Relaxed structures from a DFT study of CH3NC(CH2)NCH adsorbed on Ru(10-11)

They can include metastable forms and reference structures, such as a clean host or a free molecule. Learned potentials proposed many of the starting structures, and made any amorphous part.

A slab (C4H6N2Ru56), relaxed in rev-vdW-DF2 with the first 28 atoms held:
68
Lattice="9.7555 0 0 -4.8777 9.4871 0 0 0 22.5" pbc="T T F"
Ru 3.493 0 6
Ru 8.371 1.355 6
Ru 3.493 2.711 6
Ru -1.385 4.066 6
Ru 3.493 5.421 6
Ru -1.385 6.777 6
Ru 3.493 8.132 6
Ru 0.866 0 6.343
Ru 5.743 1.355 6.343
Ru 0.866 2.711 6.343
Ru 5.744 4.066 6.343
Ru 0.866 5.421 6.343
Ru 5.744 6.777 6.343
Ru 0.866 8.132 6.343
Ru 7.241 0 8.058
Ru 2.363 1.355 8.058
Ru 7.241 2.711 8.058
Ru 2.363 4.066 8.058
Ru -2.515 5.421 8.058
Ru 2.363 6.777 8.058
Ru -2.515 8.132 8.058
Ru 4.614 0 8.401
Ru -0.264 1.355 8.401
Ru 4.614 2.711 8.401
Ru -0.264 4.066 8.401
Ru 4.614 5.421 8.401
Ru -0.264 6.777 8.401
Ru 4.614 8.132 8.401
Ru 6.109 1.356 10.145
Ru 6.091 4.071 10.148
Ru 1.231 8.141 10.149
Ru 1.237 0.011 10.162
Ru 1.223 2.711 10.158
Ru 1.209 5.433 10.155
Ru 6.104 6.777 10.159
Ru 3.479 1.389 10.437
Ru 8.373 0 10.478
Ru 8.359 2.699 10.496
Ru 3.458 4.071 10.486
Ru -1.412 5.425 10.49
Ru 3.48 6.793 10.487
Ru -1.412 8.13 10.468
Ru 4.97 0.014 12.121
Ru 5.015 2.701 12.125
Ru 0.133 4.095 12.139
Ru 4.991 5.387 12.135
Ru 0.147 6.792 12.135
Ru 0.128 1.399 12.211
Ru 4.983 8.106 12.167
Ru 2.381 2.74 12.433
Ru 7.21 4.055 12.417
Ru 2.343 5.433 12.425
Ru 7.198 1.421 12.499
Ru -2.487 6.731 12.469
Ru 2.334 8.097 12.5
Ru -2.457 9.469 12.483
C -3.4 8.345 13.89
N 7.803 0.039 13.955
C 9.238 0.146 14.078
N 5.02 8.414 14.255
C 0.089 1.417 14.377
H -2.878 7.485 14.426
H -0.581 2.204 14.735
H 1.067 1.387 14.866
H 1.154 9.423 15.096
C 7.114 0 15.263
H 7.341 0.912 15.842
H 2.578 8.607 15.832

A slab (C4H6N2Ru56), relaxed in rev-vdW-DF2 with the first 28 atoms held:
68
Lattice="9.7555 0 0 -4.8777 9.4871 0 0 0 22.5" pbc="T T F"
Ru 3.493 0 6
Ru 8.371 1.355 6
Ru 3.493 2.711 6
Ru -1.385 4.066 6
Ru 3.493 5.421 6
Ru -1.385 6.777 6
Ru 3.493 8.132 6
Ru 0.866 0 6.343
Ru 5.743 1.355 6.343
Ru 0.866 2.711 6.343
Ru 5.744 4.066 6.343
Ru 0.866 5.421 6.343
Ru 5.744 6.777 6.343
Ru 0.866 8.132 6.343
Ru 7.241 0 8.058
Ru 2.363 1.355 8.058
Ru 7.241 2.711 8.058
Ru 2.363 4.066 8.058
Ru -2.515 5.421 8.058
Ru 2.363 6.777 8.058
Ru -2.515 8.132 8.058
Ru 4.614 0 8.401
Ru -0.264 1.355 8.401
Ru 4.614 2.711 8.401
Ru -0.264 4.066 8.401
Ru 4.614 5.421 8.401
Ru -0.264 6.777 8.401
Ru 4.614 8.132 8.401
Ru 1.237 0.027 10.141
Ru 6.092 1.353 10.14
Ru 1.235 2.721 10.119
Ru 1.213 5.434 10.118
Ru 6.105 6.757 10.147
Ru 1.239 8.136 10.123
Ru 6.096 4.077 10.16
Ru 8.348 0.017 10.482
Ru 3.481 1.377 10.466
Ru 8.352 2.688 10.514
Ru 3.479 4.101 10.514
Ru -1.404 5.403 10.473
Ru 3.468 6.765 10.48
Ru -1.399 8.135 10.463
Ru 4.974 0.02 12.139
Ru 0.153 4.072 12.14
Ru 0.104 6.752 12.122
Ru 5.169 8.145 12.112
Ru 5.014 2.707 12.151
Ru 0.094 1.312 12.266
Ru 4.963 5.478 12.257
Ru 2.42 0.035 12.434
Ru 2.316 2.671 12.412
Ru 7.221 4.092 12.43
Ru -2.472 6.747 12.433
Ru 7.224 1.382 12.495
Ru 2.334 5.359 12.505
Ru 2.244 8.157 12.547
C 8.67 0.356 13.736
N 4.023 8.425 13.708
N 3.701 6.031 13.981
C 3.254 7.371 14.227
C 1.972 7.725 14.745
H 8.57 0.763 14.761
H 4.13 4.212 14.945
H 1.301 6.924 15.055
C 3.889 5.246 15.22
H 1.844 8.683 15.25
H 2.976 5.252 15.839
H 4.724 5.667 15.805

A slab (C4H6N2Ru56), relaxed in rev-vdW-DF2 with the first 28 atoms held:
68
Lattice="9.7555 0 0 -4.8777 9.4871 0 0 0 22.5" pbc="T T F"
Ru 3.493 0 6
Ru 8.371 1.355 6
Ru 3.493 2.711 6
Ru -1.385 4.066 6
Ru 3.493 5.421 6
Ru -1.385 6.777 6
Ru 3.493 8.132 6
Ru 0.866 0 6.343
Ru 5.743 1.355 6.343
Ru 0.866 2.711 6.343
Ru 5.744 4.066 6.343
Ru 0.866 5.421 6.343
Ru 5.744 6.777 6.343
Ru 0.866 8.132 6.343
Ru 7.241 0 8.058
Ru 2.363 1.355 8.058
Ru 7.241 2.711 8.058
Ru 2.363 4.066 8.058
Ru -2.515 5.421 8.058
Ru 2.363 6.777 8.058
Ru -2.515 8.132 8.058
Ru 4.614 0 8.401
Ru -0.264 1.355 8.401
Ru 4.614 2.711 8.401
Ru -0.264 4.066 8.401
Ru 4.614 5.421 8.401
Ru -0.264 6.777 8.401
Ru 4.614 8.132 8.401
Ru 6.095 1.355 10.129
Ru 6.096 4.073 10.144
Ru 6.112 6.784 10.139
Ru 1.217 0.011 10.164
Ru 1.221 2.703 10.164
Ru 1.221 5.437 10.152
Ru 1.232 8.133 10.15
Ru 3.499 6.754 10.438
Ru 8.346 0.02 10.48
Ru 3.482 1.353 10.481
Ru -1.387 2.697 10.495
Ru 3.461 4.06 10.483
Ru -1.412 5.428 10.477
Ru -1.395 8.144 10.49
Ru 5.014 2.743 12.128
Ru 0.132 4.084 12.135
Ru 5.009 5.422 12.127
Ru 0.132 6.767 12.15
Ru 4.975 8.116 12.133
Ru 5.03 0.017 12.183
Ru 0.139 1.348 12.223
Ru 2.38 2.749 12.427
Ru 7.215 4.102 12.408
Ru 2.336 5.424 12.422
Ru -2.515 6.771 12.422
Ru -2.471 9.462 12.433
Ru 7.201 1.472 12.535
Ru 2.327 8.064 12.626
N 3.99 8.4 13.898
C 1.616 9.423 13.98
C 8.794 0.331 14.183
C 0.236 1.089 14.398
N 7.523 0.795 14.459
H 0.727 9.416 14.637
H 1.11 0.514 14.735
H 4.194 6.526 14.827
H 0.113 2.05 14.905
C 4.183 7.585 15.112
H 5.144 7.841 15.589
H 3.361 7.768 15.825

A slab (C4H6N2Ru56), relaxed in rev-vdW-DF2 with the first 28 atoms held:
68
Lattice="9.7555 0 0 -4.8777 9.4871 0 0 0 22.5" pbc="T T F"
Ru 3.493 0 6
Ru 8.371 1.355 6
Ru 3.493 2.711 6
Ru -1.385 4.066 6
Ru 3.493 5.421 6
Ru -1.385 6.777 6
Ru 3.493 8.132 6
Ru 0.866 0 6.343
Ru 5.743 1.355 6.343
Ru 0.866 2.711 6.343
Ru 5.744 4.066 6.343
Ru 0.866 5.421 6.343
Ru 5.744 6.777 6.343
Ru 0.866 8.132 6.343
Ru 7.241 0 8.058
Ru 2.363 1.355 8.058
Ru 7.241 2.711 8.058
Ru 2.363 4.066 8.058
Ru -2.515 5.421 8.058
Ru 2.363 6.777 8.058
Ru -2.515 8.132 8.058
Ru 4.614 0 8.401
Ru -0.264 1.355 8.401
Ru 4.614 2.711 8.401
Ru -0.264 4.066 8.401
Ru 4.614 5.421 8.401
Ru -0.264 6.777 8.401
Ru 4.614 8.132 8.401
Ru 1.212 0 10.15
Ru 1.227 2.714 10.148
Ru 6.096 4.074 10.126
Ru 6.101 6.779 10.136
Ru 1.239 8.137 10.13
Ru 6.093 1.368 10.151
Ru 1.238 5.44 10.164
Ru 8.346 0.012 10.486
Ru 3.467 1.352 10.484
Ru -1.405 2.732 10.497
Ru 3.482 4.059 10.482
Ru -1.426 5.425 10.511
Ru 3.489 6.796 10.454
Ru -1.395 8.117 10.484
Ru 5.005 0.001 12.139
Ru 0.128 1.348 12.139
Ru 5.035 2.723 12.143
Ru 5.02 5.418 12.126
Ru 5.01 8.123 12.141
Ru 0.177 4.043 12.162
Ru 0.132 6.808 12.189
Ru 2.335 0.012 12.415
Ru 7.218 1.327 12.422
Ru 2.397 2.648 12.424
Ru 2.362 8.148 12.417
Ru 2.399 5.42 12.525
Ru -2.527 6.846 12.534
Ru 7.259 3.99 12.569
N -0.167 5.497 13.747
C 1.022 4.812 13.947
C -1.456 5.248 14.343
N -2.218 6.374 14.481
C -1.85 3.926 14.704
H -1.071 3.176 14.858
H 1.168 4.274 14.895
H 5.636 5.645 15.141
H 7.027 3.817 15.342
C 6.437 6.353 15.435
H -3.76 7.356 15.475
H -2.946 6.079 16.437

A slab (C4H6N2Ru56), relaxed in rev-vdW-DF2 with the first 28 atoms held:
68
Lattice="9.7555 0 0 -4.8777 9.4871 0 0 0 22.5" pbc="T T F"
Ru 3.493 0 6
Ru 8.371 1.355 6
Ru 3.493 2.711 6
Ru -1.385 4.066 6
Ru 3.493 5.421 6
Ru -1.385 6.777 6
Ru 3.493 8.132 6
Ru 0.866 0 6.343
Ru 5.743 1.355 6.343
Ru 0.866 2.711 6.343
Ru 5.744 4.066 6.343
Ru 0.866 5.421 6.343
Ru 5.744 6.777 6.343
Ru 0.866 8.132 6.343
Ru 7.241 0 8.058
Ru 2.363 1.355 8.058
Ru 7.241 2.711 8.058
Ru 2.363 4.066 8.058
Ru -2.515 5.421 8.058
Ru 2.363 6.777 8.058
Ru -2.515 8.132 8.058
Ru 4.614 0 8.401
Ru -0.264 1.355 8.401
Ru 4.614 2.711 8.401
Ru -0.264 4.066 8.401
Ru 4.614 5.421 8.401
Ru -0.264 6.777 8.401
Ru 4.614 8.132 8.401
Ru 1.211 0.006 10.148
Ru 6.108 1.37 10.146
Ru 1.226 2.715 10.14
Ru 1.241 5.423 10.143
Ru 6.105 6.787 10.147
Ru 6.12 4.06 10.158
Ru 1.208 8.123 10.154
Ru 8.362 2.69 10.449
Ru 3.484 1.377 10.488
Ru 3.47 4.06 10.485
Ru -1.384 5.439 10.475
Ru 3.472 6.774 10.484
Ru -1.412 8.146 10.484
Ru 3.454 9.479 10.49
Ru 5.017 0.012 12.142
Ru 0.102 1.358 12.131
Ru 0.097 4.085 12.116
Ru 5.059 5.458 12.126
Ru 5.008 8.15 12.127
Ru 4.993 2.707 12.222
Ru 0.13 6.771 12.151
Ru 2.338 0.016 12.412
Ru 7.232 1.359 12.427
Ru -2.488 6.853 12.428
Ru 2.33 8.137 12.427
Ru 2.317 2.623 12.468
Ru 7.275 4.078 12.516
Ru 2.382 5.461 12.688
N 4.737 4.086 13.8
C 5.959 4.744 13.931
N 2.383 3.784 14.153
C 3.505 4.609 14.279
C 3.273 5.969 14.678
H 4.124 6.65 14.723
H 6.134 5.326 14.849
H 0.513 3.224 14.916
C 1.451 3.658 15.283
H 2.472 6.182 15.387
H 1.235 4.629 15.754
H 1.893 2.982 16.034
